Relaxed structures: AlAs0.5Sb0.5/In0.625Al0.375As on InP(110)

Each layer is strained to the substrate's lattice, and an alloy is one quasirandom cell.

A superlattice of the two layers (Al44As48In20Sb16), relaxed in r2SCAN:
128
Lattice="8.3226 0 0 0 11.77 0 0 0 33.6046" pbc="T T T"
Al 0.004 5.898 0.916
Al 4.16 5.869 0.926
As 2.055 10.319 0.934
Al 4.053 11.753 0.924
Sb 6.261 10.312 0.968
Al 0.103 0.07 1.083
As 2.069 4.536 1.104
As 6.256 4.536 1.06
Al 6.355 3.018 2.995
Al 2.078 9.013 3.009
As 0.045 1.586 3.077
Sb 4.135 1.573 3.057
Al 1.986 3.12 3.137
Sb 0.043 7.367 3.123
Sb 4.118 7.374 3.085
Al 6.243 8.886 3.161
Al 0.011 0.321 5.23
Al 4.03 5.813 5.206
Sb 2.045 10.433 5.247
Al 4.158 0.208 5.342
As 2.035 4.387 5.283
Sb 6.272 4.408 5.25
Al 0.117 5.927 5.343
Sb 6.285 10.443 5.276
Sb 4.135 7.365 7.333
Al 6.373 8.781 7.327
As 0.03 1.601 7.36
As 4.128 1.608 7.364
Al 6.248 2.917 7.433
Al 2.071 3.01 7.353
As 0.051 7.352 7.355
Al 1.972 8.897 7.416
Al 4.046 0.073 9.29
Al 0.011 5.846 9.31
Al 0.101 0.176 9.392
As 2.051 4.429 9.388
As 6.281 4.431 9.371
Al 4.162 5.743 9.41
As 2.038 10.425 9.355
Sb 6.268 10.407 9.399
As 0.047 1.591 11.442
Al 6.364 3.009 11.374
Al 2.075 9.024 11.379
Sb 4.137 1.585 11.469
Al 1.979 3.114 11.496
Sb 0.042 7.365 11.481
Sb 4.113 7.365 11.495
Al 6.241 8.894 11.551
Al 0.008 0.299 13.568
As 2.032 4.413 13.631
Sb 6.27 4.437 13.603
Al 4.032 5.833 13.639
Sb 2.047 10.411 13.64
Al 4.16 0.177 13.716
Al 0.108 5.951 13.723
Sb 6.284 10.421 13.697
As 0.013 1.638 15.646
As 4.143 1.601 15.704
Al 2.091 2.993 15.674
As 0.024 7.395 15.712
Al 6.225 2.925 15.765
Sb 4.152 7.33 15.805
Al 1.993 8.84 15.787
Al 6.345 8.808 15.789
In 0.004 0.026 17.747
As 2.167 4.324 17.738
As 6.155 4.323 17.775
In 0.002 5.812 17.828
As 2.059 10.202 17.797
As 6.263 10.199 17.785
In 4.155 11.75 17.793
Al 4.158 5.736 17.913
As 8.319 1.405 19.969
In 2.111 2.918 19.97
In 6.209 2.926 20.003
As 4.164 7.095 19.966
As 8.319 7.216 20.04
In 2.116 8.723 19.969
In 6.205 8.734 19.964
As 4.163 1.29 20.087
As 2.082 4.556 22.04
As 6.24 4.561 22.065
Al 0.001 5.892 22.087
Al 4.16 5.889 22.107
In 0.001 11.627 22.082
Al 4.159 11.641 22.095
As 2.194 10.176 22.163
As 6.127 10.179 22.159
As 4.159 1.332 24.05
In 2.114 2.942 24.102
In 6.207 2.938 24.117
As 0.001 7.387 24.053
Al 2.11 8.708 24.14
Al 6.211 8.704 24.127
As 0.001 1.441 24.154
As 4.159 7.281 24.174
As 6.244 10.09 26.148
In 0 5.868 26.229
Al 4.159 5.856 26.229
As 2.078 10.085 26.174
In 4.16 11.658 26.241
As 2.188 4.417 26.254
As 6.132 4.421 26.26
In 0.001 11.664 26.251
As 4.163 7.105 28.349
As 8.318 1.396 28.403
In 2.116 2.922 28.416
In 6.204 2.935 28.424
In 2.115 8.714 28.407
In 6.204 8.723 28.375
As 4.163 1.28 28.488
As 8.318 7.216 28.482
As 2.082 4.538 30.496
As 6.239 4.538 30.516
Al 0.006 5.874 30.514
Al 4.155 5.878 30.477
As 6.133 10.198 30.541
Al 4.157 11.664 30.522
As 2.186 10.201 30.574
In 8.322 11.659 30.552
As 4.142 1.345 32.501
As 0.017 7.347 32.507
As 4.141 7.313 32.511
Al 6.23 8.688 32.478
In 6.222 2.933 32.593
In 2.099 2.971 32.593
Al 2.088 8.768 32.571
As 0.018 1.425 32.671
